Relaxed point defects in Bi3ScS6 (R-3)

Each is one defect in a periodic cell, named by the atoms that it adds and removes. Nearby atoms may have rearranged, and its site needn't be the most stable one. Unless it was free, the lattice is the bulk crystal's, which may come from another functional.

Sb in place of one Bi atom (Bi17S36SbSc6, charge -1, atomic moments summing to 0.6 μB), relaxed in HSE06:
60
Lattice="5.8703 -10.1676 0 -5.8703 -10.1676 0 0 0 -13.0884" pbc="T T T"
Sc -0.017 -20.303 -13.041
S -1.356 -15.21 -12.303
S 2.177 -13.853 -12.269
S -0.82 -11.519 -12.25
S 0.753 -1.917 -11.529
S -4.633 -8.545 -11.445
S 3.939 -9.748 -11.314
Bi -2.81 -6.269 -11.317
Bi 1.938 -4.666 -11.342
Bi 1.013 -9.558 -11.22
Sc 0.017 -13.553 -10.936
Bi 3.986 -12.375 -10.544
Bi -3.039 -10.744 -10.469
Sb -0.851 -17.727 -10.41
S -1.277 -8.386 -10.293
S 2.02 -7.106 -10.272
S -0.739 -4.869 -10.341
S 0.857 -15.54 -9.556
S 1.402 -11.852 -9.574
S -2.137 -13.229 -9.545
Sc -0.014 -6.785 -8.768
S -0.726 -18.313 -7.993
S 4.533 -11.92 -7.893
S -3.693 -10.495 -7.894
S 0.725 -8.691 -7.165
S -2.026 -6.446 -7.159
S 1.285 -5.167 -7.229
Bi 0.907 -16.19 -7.017
Bi -2.755 -12.979 -6.969
Bi 1.946 -11.433 -6.973
Sc 0.001 -0.027 -6.573
Bi -1.932 -8.868 -6.124
Bi 2.748 -7.339 -6.146
Bi -0.841 -4.049 -6.115
S -0.718 -11.628 -5.953
S -1.281 -15.136 -5.905
S 2.037 -13.859 -5.91
S 3.715 -9.812 -5.228
S -4.535 -8.455 -5.216
S 0.79 -2.019 -5.155
Sc -0.017 -13.528 -4.36
S 2.138 -7.092 -3.591
S -1.391 -8.463 -3.55
S -0.743 -4.716 -3.523
S 0.728 -15.437 -2.788
S -2.044 -13.188 -2.805
S 1.297 -11.937 -2.842
Bi 3.078 -9.53 -2.612
Bi -3.983 -8.046 -2.618
Bi 0.852 -2.66 -2.553
Sc -0.003 -6.792 -2.17
Bi -1.892 -15.598 -1.742
Bi 2.782 -14.119 -1.745
Bi -0.818 -10.808 -1.712
S -0.762 -18.389 -1.526
S 4.548 -11.728 -1.458
S -3.839 -10.421 -1.492
S 0.84 -8.796 -0.849
S -2.195 -6.476 -0.845
S 1.336 -5.046 -0.834

Sb in place of one Bi atom (Bi17S36SbSc6, charge -2), relaxed in HSE06:
60
Lattice="5.8703 -10.1676 0 -5.8703 -10.1676 0 0 0 -13.0884" pbc="T T T"
Sc -5.779 -10.08 -12.987
S 1.911 -14.143 -12.356
S -1.398 -15.255 -12.287
S -0.834 -11.582 -12.307
S 0.868 -1.841 -11.561
Bi 1.285 -9.954 -11.537
S -4.511 -8.548 -11.434
S 4.059 -9.506 -11.258
Bi 3.335 -12.27 -11.164
Bi -2.63 -6.423 -11.204
Bi 1.882 -4.556 -11.247
Sc -0.093 -13.628 -10.865
Bi -3.074 -10.615 -10.522
Sb -1.075 -17.551 -10.286
S -1.125 -8.356 -10.337
S -0.662 -4.835 -10.258
S 2.234 -6.963 -10.149
S 1.054 -15.408 -9.459
S -2.188 -13.315 -9.499
S 1.299 -11.873 -9.533
Sc 0.049 -6.777 -8.774
S -0.76 -18.236 -7.9
S 4.518 -11.921 -7.943
S -3.719 -10.46 -7.896
S 0.768 -8.689 -7.163
S -2.011 -6.452 -7.185
S 1.29 -5.152 -7.158
Bi 0.987 -16.119 -7.007
Bi -2.755 -12.97 -6.94
Bi 2.135 -11.42 -6.923
Sc -0.038 -0.069 -6.603
Bi -1.953 -8.891 -6.164
Bi 2.755 -7.329 -6.155
Bi -0.83 -3.957 -6.16
S -1.279 -15.087 -5.919
S -0.75 -11.608 -5.929
S 2.079 -13.818 -5.805
S 3.714 -9.816 -5.22
S -4.515 -8.498 -5.221
S 0.749 -2.013 -5.107
Sc -0.045 -13.492 -4.37
S -1.389 -8.449 -3.568
S 2.153 -7.123 -3.566
S -0.797 -4.714 -3.527
S 0.707 -15.466 -2.848
S -2.07 -13.206 -2.774
S 1.291 -11.961 -2.813
Bi -3.952 -8.06 -2.667
Bi 3.052 -9.525 -2.557
Bi 0.778 -2.716 -2.466
Sc -0.011 -6.767 -2.19
Bi 2.75 -14.214 -1.788
Bi -0.879 -10.884 -1.76
Bi -1.907 -15.632 -1.709
S -3.864 -10.443 -1.6
S -0.755 -18.396 -1.532
S 4.517 -11.777 -1.24
S 0.875 -8.833 -0.924
S -2.157 -6.493 -0.821
S 1.334 -5.051 -0.832

Sb in place of one Bi atom (Bi17S36SbSc6, charge +1, atomic moments summing to 0.7 μB), loosely relaxed in HSE06:
60
Lattice="5.8703 -10.1676 0 -5.8703 -10.1676 0 0 0 -13.0884" pbc="T T T"
Sc -0.021 -20.275 -13.075
S 2.179 -13.867 -12.254
S -0.786 -11.543 -12.295
S -1.303 -15.453 -12.219
S -4.69 -8.45 -11.455
S 0.746 -1.882 -11.524
S 3.92 -9.724 -11.36
Bi 0.875 -9.479 -11.352
Bi -2.763 -6.174 -11.378
Bi 1.919 -4.67 -11.366
Sc -0.01 -13.566 -10.956
Bi 4.043 -12.273 -10.458
Sb -0.822 -17.687 -10.395
Bi -3.063 -10.794 -10.443
S -1.28 -8.352 -10.314
S 2.075 -7.083 -10.297
S -0.693 -4.842 -10.344
S 0.621 -15.66 -9.571
S -2.161 -13.196 -9.573
S 1.369 -11.9 -9.571
Sc -0.001 -6.774 -8.735
S -0.773 -18.318 -8.003
S 4.533 -11.941 -7.902
S -3.686 -10.497 -7.899
S 0.71 -8.691 -7.166
S -2.032 -6.44 -7.178
S 1.292 -5.177 -7.208
Bi 0.879 -16.228 -6.954
Bi -2.78 -12.976 -6.966
Bi 1.869 -11.455 -6.999
Sc 0.009 -0.034 -6.569
Bi -1.897 -8.873 -6.113
Bi 2.739 -7.332 -6.103
Bi -0.862 -4.089 -6.093
S -1.308 -15.16 -5.886
S 2.016 -13.887 -5.936
S -0.733 -11.634 -5.936
S 3.709 -9.846 -5.246
S -4.554 -8.434 -5.234
S 0.81 -2.026 -5.169
Sc -0.016 -13.555 -4.36
S -1.359 -8.475 -3.545
S 2.164 -7.095 -3.548
S -0.758 -4.718 -3.509
S 0.723 -15.463 -2.781
S -2.037 -13.231 -2.77
S 1.303 -11.965 -2.843
Bi 3.104 -9.61 -2.662
Bi -3.993 -8.045 -2.645
Bi 0.878 -2.667 -2.564
Sc 0 -6.776 -2.172
Bi -0.869 -10.855 -1.776
Bi -1.884 -15.69 -1.747
Bi 2.767 -14.121 -1.743
S -0.743 -18.412 -1.605
S 4.555 -11.731 -1.463
S -3.834 -10.429 -1.483
S 0.82 -8.815 -0.828
S -2.195 -6.483 -0.832
S 1.349 -5.036 -0.831

W in place of one Sc atom (Bi18S36Sc5W, charge +3), relaxed in r2SCAN+rVV10:
60
Lattice="5.8703 -10.1676 0 -5.8703 -10.1676 0 0 0 -13.0884" pbc="T T T"
W 0.015 -0.034 -13.079
S -1.345 -15.296 -12.263
S 2.18 -13.844 -12.263
S -0.833 -11.521 -12.266
S 3.946 -9.884 -11.715
S -4.655 -8.652 -11.733
S 0.709 -1.816 -11.693
Bi 0.838 -9.53 -11.327
Bi -2.832 -6.138 -11.336
Bi 1.964 -4.672 -11.326
Sc -0.004 -13.551 -10.904
Bi -0.934 -17.605 -10.477
Bi 3.95 -12.344 -10.46
Bi -3.02 -10.707 -10.449
S -1.317 -8.406 -10.302
S 2.068 -7.099 -10.319
S -0.772 -4.838 -10.328
S 0.72 -15.615 -9.56
S -2.159 -13.158 -9.56
S 1.405 -11.874 -9.563
Sc -0.01 -6.78 -8.724
S -0.853 -18.316 -7.911
S 4.56 -11.936 -7.896
S -3.678 -10.43 -7.883
S 1.322 -5.172 -7.279
S 0.722 -8.72 -7.226
S -2.051 -6.447 -7.223
Bi 0.868 -16.258 -6.924
Bi -2.785 -12.98 -6.922
Bi 1.908 -11.438 -6.926
Sc -0.001 -20.332 -6.542
Bi 2.786 -7.352 -6.164
Bi -0.873 -4.081 -6.164
Bi -1.9 -8.898 -6.139
S 2.051 -13.893 -5.856
S -0.724 -11.618 -5.854
S -1.322 -15.166 -5.81
S 3.684 -9.899 -5.196
S -4.568 -8.391 -5.184
S 0.852 -2.02 -5.184
Sc 0.005 -13.558 -4.356
S -1.41 -8.475 -3.508
S 2.163 -7.157 -3.524
S -0.73 -4.729 -3.535
S -2.07 -13.252 -2.766
S 1.312 -11.938 -2.786
S 0.762 -15.496 -2.745
Bi 3.035 -9.604 -2.625
Bi -3.996 -7.978 -2.614
Bi 0.938 -2.741 -2.629
Sc -0.005 -6.787 -2.183
Bi -1.967 -15.685 -1.755
Bi 2.832 -14.183 -1.761
Bi -0.84 -10.809 -1.771
S -0.712 -18.525 -1.4
S 4.656 -11.688 -1.383
S -3.954 -10.466 -1.403
S 0.815 -8.814 -0.817
S -2.184 -6.479 -0.825
S 1.34 -5.048 -0.813

W in place of one Sc atom (Bi18S36Sc5W, charge +1, atomic moments summing to 1.7 μB), relaxed in r2SCAN+rVV10:
60
Lattice="5.8703 -10.1676 0 -5.8703 -10.1676 0 0 0 -13.0884" pbc="T T T"
S -1.351 -15.279 -12.257
S 2.158 -13.877 -12.258
S -0.789 -11.536 -12.269
S -4.616 -8.647 -11.664
S 3.917 -9.865 -11.633
S 0.688 -1.852 -11.615
Bi 0.868 -9.506 -11.325
Bi -2.806 -6.19 -11.34
Bi 1.919 -4.66 -11.334
Sc -0.004 -13.556 -10.882
Bi -0.904 -17.62 -10.508
Bi 3.971 -12.319 -10.478
Bi -3.064 -10.731 -10.488
S -1.306 -8.402 -10.265
S 2.052 -7.098 -10.297
S -0.758 -4.856 -10.301
S 0.797 -15.605 -9.552
S -2.19 -13.254 -9.555
S 1.338 -11.817 -9.546
Sc -0.004 -6.783 -8.733
S -0.82 -18.318 -7.922
S 4.543 -11.91 -7.901
S -3.695 -10.462 -7.902
S 0.731 -8.707 -7.187
S -2.04 -6.453 -7.191
S 1.308 -5.172 -7.246
Bi 0.892 -16.267 -6.944
Bi -2.803 -13 -6.943
Bi 1.89 -11.416 -6.946
Sc 0.001 0.001 -6.545
Bi -1.893 -8.917 -6.136
Bi 2.804 -7.337 -6.146
Bi -0.891 -4.07 -6.144
S 2.041 -13.883 -5.893
S -0.732 -11.628 -5.894
S -1.306 -15.166 -5.844
S 3.699 -9.872 -5.185
S -4.55 -8.423 -5.182
S 0.821 -2.017 -5.169
Sc 0.003 -13.556 -4.354
S -1.347 -8.519 -3.536
S 2.184 -7.084 -3.536
S -0.795 -4.736 -3.543
S 0.748 -15.483 -2.777
S -2.056 -13.24 -2.79
S 1.304 -11.939 -2.82
Bi 3.058 -9.591 -2.598
Bi -3.979 -8.016 -2.598
Bi 0.906 -2.725 -2.587
Sc -0.001 -6.782 -2.206
Bi -1.93 -15.676 -1.751
Bi -0.865 -10.832 -1.76
Bi 2.802 -14.153 -1.746
S -0.698 -18.482 -1.461
S 4.616 -11.69 -1.431
S -3.924 -10.479 -1.45
S 0.787 -8.8 -0.818
S -2.161 -6.465 -0.829
S 1.341 -5.055 -0.828
W -0.003 -0.01 -0.001

W in place of one Sc atom (Bi18S36Sc5W, charge -1, atomic moments summing to 1.8 μB), relaxed in r2SCAN+rVV10:
60
Lattice="5.8703 -10.1676 0 -5.8703 -10.1676 0 0 0 -13.0884" pbc="T T T"
S -1.332 -15.3 -12.254
S 2.17 -13.851 -12.257
S -0.828 -11.538 -12.263
S 3.826 -9.845 -11.562
S -4.569 -8.57 -11.581
S 0.732 -1.924 -11.536
Bi 0.872 -9.507 -11.314
Bi -2.82 -6.18 -11.325
Bi 1.934 -4.641 -11.321
Sc -0.011 -13.559 -10.883
Bi -0.919 -17.697 -10.46
Bi -3.11 -10.69 -10.46
Bi 4.01 -12.277 -10.445
S 2.034 -7.108 -10.27
S -0.743 -4.847 -10.271
S -1.308 -8.382 -10.225
S 0.783 -15.59 -9.523
S -2.177 -13.238 -9.531
S 1.344 -11.819 -9.533
Sc -0.004 -6.777 -8.716
S -0.706 -18.391 -7.828
S 4.568 -11.803 -7.822
S -3.804 -10.526 -7.84
S 0.753 -8.687 -7.157
S -2.05 -6.494 -7.172
S 1.28 -5.156 -7.222
Bi 0.94 -16.283 -6.945
Bi -2.849 -13.021 -6.941
Bi 1.91 -11.36 -6.945
W -0.001 0.001 -6.542
Bi -1.91 -8.971 -6.143
Bi 2.849 -7.311 -6.145
Bi -0.94 -4.053 -6.147
S -1.278 -15.176 -5.866
S 2.05 -13.839 -5.918
S -0.755 -11.644 -5.926
S -4.568 -8.531 -5.265
S 0.708 -1.946 -5.263
S 3.804 -9.807 -5.249
Sc 0.006 -13.557 -4.372
S -1.343 -8.514 -3.557
S 2.182 -7.099 -3.556
S -0.781 -4.743 -3.566
S 1.312 -11.955 -2.861
S 0.746 -15.488 -2.818
S -2.032 -13.228 -2.816
Bi 3.115 -9.649 -2.628
Bi -4.009 -8.061 -2.644
Bi 0.922 -2.638 -2.628
Sc 0.013 -6.776 -2.206
Bi -1.93 -15.693 -1.766
Bi 2.823 -14.155 -1.761
Bi -0.87 -10.829 -1.775
S -0.73 -18.411 -1.552
S 4.573 -11.768 -1.508
S -3.822 -10.491 -1.528
S 0.832 -8.799 -0.829
S -2.167 -6.486 -0.831
S 1.334 -5.034 -0.835
Sc -5.868 -10.168 -0.002

W in place of one Sc atom (Bi18S36Sc5W, charge -3), loosely relaxed in r2SCAN+rVV10:
60
Lattice="5.8703 -10.1676 0 -5.8703 -10.1676 0 0 0 -13.0884" pbc="T T T"
W -0.104 -0.379 -13.073
S -0.671 -11.57 -12.279
S -1.234 -15.289 -12.249
S 2.298 -13.734 -12.216
S 3.754 -9.572 -11.918
S -4.554 -12.241 -11.847
S -4.694 -8.959 -11.606
Bi -2.751 -6.125 -11.361
Bi 0.901 -9.474 -11.306
Bi 2.046 -4.753 -11.275
Bi 4.496 -11.974 -11.114
Sc 0.101 -13.553 -10.808
Bi -0.848 -17.725 -10.497
Bi -2.856 -10.817 -10.435
S -0.714 -4.84 -10.362
S -1.321 -8.305 -10.285
S 2.107 -7.187 -10.038
S 0.931 -15.59 -9.503
S -2.131 -13.414 -9.514
S 1.036 -11.654 -9.452
Sc -0.072 -6.739 -8.719
S -0.754 -18.375 -7.902
S -3.769 -10.52 -7.907
S 4.43 -11.952 -7.809
S 1.204 -5.087 -7.255
S 0.636 -8.672 -7.123
S -2.076 -6.433 -7.112
Bi 1.868 -11.433 -6.978
Bi 0.921 -16.285 -6.925
Bi -2.875 -12.957 -6.92
Sc -0.053 -0.144 -6.506
Bi 2.759 -7.283 -6.196
Bi -1.957 -8.91 -6.122
Bi -0.866 -3.877 -6.043
S -1.344 -15.165 -5.912
S 1.958 -13.872 -5.866
S -0.839 -11.621 -5.8
S 3.638 -9.775 -5.199
S -4.613 -8.471 -5.155
S 0.882 -2.039 -5.087
Sc -0.11 -13.593 -4.333
S -1.384 -8.544 -3.552
S 2.126 -6.924 -3.634
S -0.888 -4.703 -3.437
S 1.218 -11.941 -2.856
S 0.677 -15.536 -2.834
S -2.089 -13.35 -2.678
Bi 2.933 -9.588 -2.665
Bi -4.103 -8.02 -2.577
Sc -0.065 -6.771 -2.261
Bi 0.882 -2.654 -2.126
Bi 2.792 -14.074 -1.763
Bi -1.905 -15.821 -1.718
S 4.449 -11.625 -1.728
Bi -0.981 -10.848 -1.734
S -0.682 -18.666 -1.447
S -3.931 -10.477 -1.437
S -2.199 -6.431 -0.856
S 0.624 -8.813 -0.848
S 1.406 -5.319 -0.738

W in place of one Sc atom (Bi18S36Sc5W, charge -2, atomic moments summing to 0.9 μB), loosely relaxed in r2SCAN+rVV10:
60
Lattice="5.8703 -10.1676 0 -5.8703 -10.1676 0 0 0 -13.0884" pbc="T T T"
W -0.078 -0.355 -13.072
S 2.195 -13.856 -12.258
S -0.688 -11.559 -12.261
S -1.268 -15.293 -12.241
S 3.9 -9.727 -11.687
S -4.624 -8.858 -11.67
S 1.071 -1.946 -11.565
Bi -2.787 -6.198 -11.377
Bi 0.939 -9.496 -11.295
Bi 2.026 -4.732 -11.267
Bi 4.299 -12.262 -11.094
Sc 0.051 -13.561 -10.8
Bi -0.798 -17.69 -10.488
Bi -2.866 -10.735 -10.406
S -0.723 -4.88 -10.41
S -1.275 -8.321 -10.302
S 2.12 -7.16 -10.094
S 0.921 -15.592 -9.499
S -2.151 -13.361 -9.505
S 1.138 -11.708 -9.499
Sc -0.05 -6.749 -8.715
S -0.747 -18.349 -7.903
S 4.463 -11.956 -7.877
S -3.724 -10.473 -7.883
S 1.221 -5.091 -7.271
S 0.66 -8.673 -7.143
S -2.069 -6.432 -7.146
Bi 1.911 -11.435 -7
Bi 0.921 -16.285 -6.909
Bi -2.866 -12.946 -6.909
Sc -0.051 -0.129 -6.535
Bi 2.775 -7.28 -6.195
Bi -1.938 -8.901 -6.108
Bi -0.881 -3.898 -6.091
S -1.339 -15.154 -5.905
S 1.978 -13.862 -5.859
S -0.814 -11.613 -5.83
S 3.656 -9.787 -5.225
S -4.603 -8.469 -5.158
S 0.852 -2.031 -5.113
Sc -0.1 -13.568 -4.344
S 2.147 -6.914 -3.627
S -1.375 -8.544 -3.523
S -0.895 -4.728 -3.477
S 1.224 -11.937 -2.859
S 0.678 -15.526 -2.829
S -2.097 -13.309 -2.697
Bi 2.943 -9.582 -2.684
Bi -4.105 -8.032 -2.576
Sc -0.042 -6.768 -2.254
Bi 0.828 -2.626 -2.212
Bi 2.787 -14.139 -1.826
Bi -1.948 -15.755 -1.722
S 4.398 -11.634 -1.665
Bi -0.928 -10.83 -1.725
S -0.715 -18.651 -1.423
S -3.934 -10.494 -1.443
S -2.196 -6.452 -0.867
S 0.709 -8.796 -0.828
S 1.371 -5.212 -0.748

W in place of one Sc atom (Bi18S36Sc5W, atomic moments summing to 2.6 μB), relaxed in r2SCAN+rVV10:
60
Lattice="5.8703 -10.1676 0 -5.8703 -10.1676 0 0 0 -13.0884" pbc="T T T"
S -1.355 -15.263 -12.256
S 2.155 -13.881 -12.255
S -0.775 -11.539 -12.268
S 3.907 -9.852 -11.598
S -4.61 -8.642 -11.617
S 0.69 -1.858 -11.591
Bi 0.886 -9.504 -11.335
Bi -2.816 -6.208 -11.342
Bi 1.913 -4.648 -11.34
Sc 0.001 -13.56 -10.879
Bi -0.904 -17.658 -10.493
Bi 3.99 -12.302 -10.48
Bi -3.087 -10.719 -10.485
S -1.299 -8.393 -10.259
S 2.039 -7.096 -10.293
S -0.755 -4.856 -10.293
S 0.818 -15.591 -9.538
S -2.183 -13.27 -9.545
S 1.329 -11.812 -9.54
Sc -0.005 -6.78 -8.742
S -0.816 -18.316 -7.91
S 4.542 -11.905 -7.899
S -3.701 -10.468 -7.898
S 0.728 -8.702 -7.176
S -2.041 -6.46 -7.183
S 1.302 -5.175 -7.235
Bi 0.901 -16.26 -6.953
Bi -2.799 -13.013 -6.954
Bi 1.884 -11.412 -6.956
Sc -0.001 -0.001 -6.544
Bi -1.888 -8.925 -6.129
Bi 2.798 -7.323 -6.132
Bi -0.903 -4.077 -6.135
S -1.303 -15.162 -5.852
S 2.039 -13.879 -5.903
S -0.73 -11.635 -5.908
S 3.699 -9.869 -5.189
S -4.546 -8.431 -5.187
S 0.813 -2.022 -5.178
Sc 0.002 -13.557 -4.344
S -1.334 -8.526 -3.544
S 2.181 -7.068 -3.54
S -0.82 -4.746 -3.55
S 0.751 -15.482 -2.791
S -2.044 -13.241 -2.794
S 1.297 -11.945 -2.828
Bi 3.086 -9.618 -2.601
Bi -3.995 -8.036 -2.604
Bi 0.9 -2.679 -2.594
Sc -0.004 -6.777 -2.208
Bi -0.888 -10.834 -1.752
Bi -1.917 -15.688 -1.745
Bi 2.812 -14.129 -1.744
S -0.694 -18.479 -1.492
S 4.607 -11.697 -1.47
S -3.909 -10.486 -1.488
S 0.773 -8.798 -0.819
S -2.158 -6.457 -0.832
S 1.35 -5.073 -0.83
W -0.002 -0.002 0

W in place of one Sc atom (Bi18S36Sc5W, charge +2, atomic moments summing to 0.9 μB), relaxed in r2SCAN+rVV10:
60
Lattice="5.8703 -10.1676 0 -5.8703 -10.1676 0 0 0 -13.0884" pbc="T T T"
W 0.003 -0.014 -13.085
S -1.343 -15.287 -12.263
S 2.168 -13.852 -12.263
S -0.813 -11.526 -12.267
S 3.936 -9.876 -11.673
S -4.637 -8.648 -11.69
S 0.699 -1.835 -11.655
Bi 0.848 -9.51 -11.324
Bi -2.818 -6.16 -11.342
Bi 1.953 -4.666 -11.325
Sc -0.005 -13.549 -10.89
Bi -0.917 -17.6 -10.497
Bi 3.973 -12.345 -10.475
Bi -3.036 -10.729 -10.475
S -1.311 -8.386 -10.291
S 2.067 -7.094 -10.305
S -0.758 -4.841 -10.325
S 0.749 -15.61 -9.557
S -2.179 -13.218 -9.555
S 1.373 -11.845 -9.555
Sc -0.009 -6.779 -8.729
S -0.841 -18.319 -7.92
S 4.556 -11.927 -7.899
S -3.688 -10.448 -7.891
S 1.313 -5.17 -7.266
S 0.725 -8.713 -7.211
S -2.042 -6.448 -7.207
Bi 0.872 -16.269 -6.935
Bi -2.796 -12.982 -6.927
Bi 1.901 -11.431 -6.939
Sc 5.87 -10.166 -6.543
Bi 2.796 -7.35 -6.158
Bi -0.878 -4.071 -6.154
Bi -1.897 -8.907 -6.136
S 2.042 -13.892 -5.877
S -0.726 -11.623 -5.87
S -1.314 -15.17 -5.823
S 3.691 -9.886 -5.191
S -4.561 -8.403 -5.182
S 0.838 -2.017 -5.171
Sc 0.005 -13.56 -4.356
S -1.379 -8.497 -3.522
S 2.177 -7.115 -3.53
S -0.755 -4.731 -3.536
S 0.753 -15.493 -2.753
S -2.067 -13.249 -2.781
S 1.307 -11.953 -2.798
Bi 3.039 -9.602 -2.608
Bi -3.997 -7.984 -2.604
Bi 0.922 -2.742 -2.601
Sc -0.001 -6.789 -2.196
Bi -1.958 -15.679 -1.759
Bi -0.854 -10.828 -1.766
Bi 2.82 -14.168 -1.748
S -0.707 -18.5 -1.429
S 4.64 -11.693 -1.412
S -3.944 -10.468 -1.425
S 0.801 -8.81 -0.817
S -2.169 -6.477 -0.825
S 1.338 -5.054 -0.819

W in place of one Sc atom (Bi18S36Sc5W, charge +3), loosely relaxed in HSE06:
60
Lattice="5.8703 -10.1676 0 -5.8703 -10.1676 0 0 0 -13.0884" pbc="T T T"
W 0.02 -0.046 -13.071
S -1.366 -15.287 -12.252
S 2.183 -13.864 -12.252
S -0.809 -11.507 -12.256
S 3.957 -9.901 -11.721
S -4.676 -8.649 -11.742
S 0.722 -1.801 -11.696
Bi -2.807 -6.125 -11.357
Bi 0.819 -9.52 -11.347
Bi 1.96 -4.699 -11.346
Sc -0.005 -13.552 -10.905
Bi -0.924 -17.619 -10.463
Bi 3.956 -12.32 -10.445
Bi -3.038 -10.707 -10.431
S -1.3 -8.414 -10.308
S 2.056 -7.084 -10.327
S -0.78 -4.854 -10.335
S 0.686 -15.632 -9.571
S -2.156 -13.121 -9.567
S 1.434 -11.895 -9.571
Sc -0.011 -6.781 -8.714
S -0.835 -18.3 -7.902
S 4.538 -11.929 -7.885
S -3.671 -10.45 -7.874
S 1.312 -5.175 -7.256
S 0.723 -8.71 -7.201
S -2.042 -6.452 -7.198
Bi 0.842 -16.245 -6.939
Bi -2.756 -12.964 -6.935
Bi 1.906 -11.469 -6.933
Sc -0.001 -20.331 -6.543
Bi -0.849 -4.095 -6.153
Bi -1.895 -8.867 -6.124
Bi 2.759 -7.366 -6.149
S 2.042 -13.887 -5.878
S -0.725 -11.627 -5.877
S -1.312 -15.163 -5.833
S 3.679 -9.876 -5.204
S -4.547 -8.395 -5.196
S 0.833 -2.036 -5.196
Sc 0.005 -13.557 -4.364
S -1.437 -8.456 -3.498
S 2.163 -7.184 -3.517
S -0.697 -4.712 -3.526
S -2.063 -13.271 -2.758
S 1.295 -11.936 -2.776
S 0.77 -15.482 -2.738
Bi 3.061 -9.592 -2.639
Bi -4.01 -7.994 -2.631
Bi 0.927 -2.725 -2.645
Sc -0.005 -6.787 -2.184
Bi -0.823 -10.821 -1.755
Bi -1.962 -15.665 -1.737
Bi 2.805 -14.195 -1.74
S -0.718 -18.548 -1.398
S 4.676 -11.689 -1.383
S -3.97 -10.446 -1.404
S 0.789 -8.827 -0.826
S -2.185 -6.457 -0.835
S 1.362 -5.06 -0.823

W in place of one Sc atom (Bi18S36Sc5W, charge +2, atomic moments summing to 0.9 μB), relaxed in HSE06:
60
Lattice="5.8703 -10.1676 0 -5.8703 -10.1676 0 0 0 -13.0884" pbc="T T T"
W 0.002 -0.012 -13.085
S 2.17 -13.876 -12.251
S -0.786 -11.512 -12.258
S -1.364 -15.276 -12.25
S 3.95 -9.892 -11.683
S -4.657 -8.653 -11.686
S 0.706 -1.81 -11.65
Bi -2.79 -6.151 -11.361
Bi 0.826 -9.496 -11.34
Bi 1.946 -4.689 -11.344
Sc -0.005 -13.548 -10.887
Bi -0.899 -17.613 -10.479
Bi 3.986 -12.32 -10.46
Bi -3.06 -10.739 -10.458
S -1.294 -8.386 -10.297
S 2.054 -7.078 -10.312
S -0.766 -4.852 -10.333
S 0.722 -15.625 -9.564
S -2.184 -13.193 -9.565
S 1.4 -11.857 -9.566
Sc -0.009 -6.776 -8.719
S -0.817 -18.304 -7.91
S 4.533 -11.919 -7.891
S -3.688 -10.473 -7.886
S 0.725 -8.702 -7.187
S -2.035 -6.453 -7.182
S 1.305 -5.172 -7.24
Bi 1.893 -11.462 -6.956
Bi 0.848 -16.256 -6.946
Bi -2.771 -12.968 -6.947
Sc 0 0.001 -6.543
Bi -1.89 -8.877 -6.122
Bi 2.77 -7.365 -6.139
Bi -0.853 -4.084 -6.142
S 2.034 -13.885 -5.9
S -0.728 -11.635 -5.896
S -1.306 -15.167 -5.847
S 3.688 -9.863 -5.198
S -4.539 -8.412 -5.192
S 0.816 -2.032 -5.18
Sc 0.005 -13.563 -4.365
S -1.403 -8.484 -3.515
S 2.181 -7.14 -3.521
S -0.727 -4.715 -3.527
S -2.057 -13.264 -2.775
S 1.291 -11.952 -2.79
S 0.761 -15.484 -2.748
Bi 3.062 -9.593 -2.627
Bi -4.005 -8.01 -2.621
Bi 0.9 -2.725 -2.616
Sc 0 -6.789 -2.2
Bi -1.951 -15.654 -1.74
Bi 2.789 -14.18 -1.728
Bi -0.832 -10.841 -1.749
S -0.71 -18.527 -1.434
S 4.657 -11.687 -1.411
S -3.957 -10.45 -1.412
S 0.777 -8.825 -0.827
S -2.172 -6.455 -0.836
S 1.361 -5.064 -0.833

W in place of one Sc atom (Bi18S36Sc5W, charge +1, atomic moments summing to 1.8 μB), relaxed in HSE06:
60
Lattice="5.8703 -10.1676 0 -5.8703 -10.1676 0 0 0 -13.0884" pbc="T T T"
S -0.764 -11.524 -12.26
S -1.37 -15.267 -12.247
S 2.156 -13.9 -12.25
S -4.639 -8.657 -11.654
S 3.941 -9.88 -11.62
S 0.69 -1.827 -11.599
Bi -2.776 -6.173 -11.357
Bi 0.844 -9.493 -11.34
Bi 1.916 -4.683 -11.35
Sc -0.004 -13.555 -10.877
Bi -0.89 -17.633 -10.488
Bi 3.984 -12.297 -10.462
Bi -3.087 -10.744 -10.468
S -1.292 -8.401 -10.274
S 2.041 -7.084 -10.307
S -0.757 -4.869 -10.313
S 0.772 -15.618 -9.556
S -2.191 -13.23 -9.56
S 1.361 -11.827 -9.556
Sc -0.005 -6.784 -8.726
S -0.796 -18.304 -7.914
S 4.524 -11.9 -7.894
S -3.697 -10.487 -7.896
S 0.73 -8.696 -7.164
S -2.03 -6.46 -7.168
S 1.297 -5.178 -7.222
Bi 0.867 -16.253 -6.957
Bi -2.777 -12.984 -6.963
Bi 1.886 -11.447 -6.964
Sc -0.001 0 -6.545
Bi -1.89 -8.889 -6.12
Bi 2.775 -7.354 -6.125
Bi -0.866 -4.084 -6.131
S -1.298 -15.16 -5.867
S 2.03 -13.877 -5.917
S -0.733 -11.641 -5.92
S 3.697 -9.849 -5.191
S -4.528 -8.435 -5.192
S 0.796 -2.031 -5.175
Sc 0.003 -13.555 -4.36
S -1.368 -8.509 -3.529
S 2.186 -7.109 -3.529
S -0.771 -4.721 -3.535
S 0.752 -15.469 -2.769
S -2.044 -13.254 -2.779
S 1.289 -11.939 -2.811
Bi 3.083 -9.586 -2.618
Bi -3.989 -8.04 -2.62
Bi 0.889 -2.707 -2.602
Sc -0.001 -6.782 -2.21
Bi -1.923 -15.653 -1.735
Bi 2.773 -14.167 -1.73
Bi -0.844 -10.844 -1.745
S -0.697 -18.51 -1.481
S -3.947 -10.46 -1.463
S 4.637 -11.68 -1.435
S 0.763 -8.812 -0.827
S -2.161 -6.44 -0.838
S 1.363 -5.067 -0.84
W -0.004 -0.006 0.001
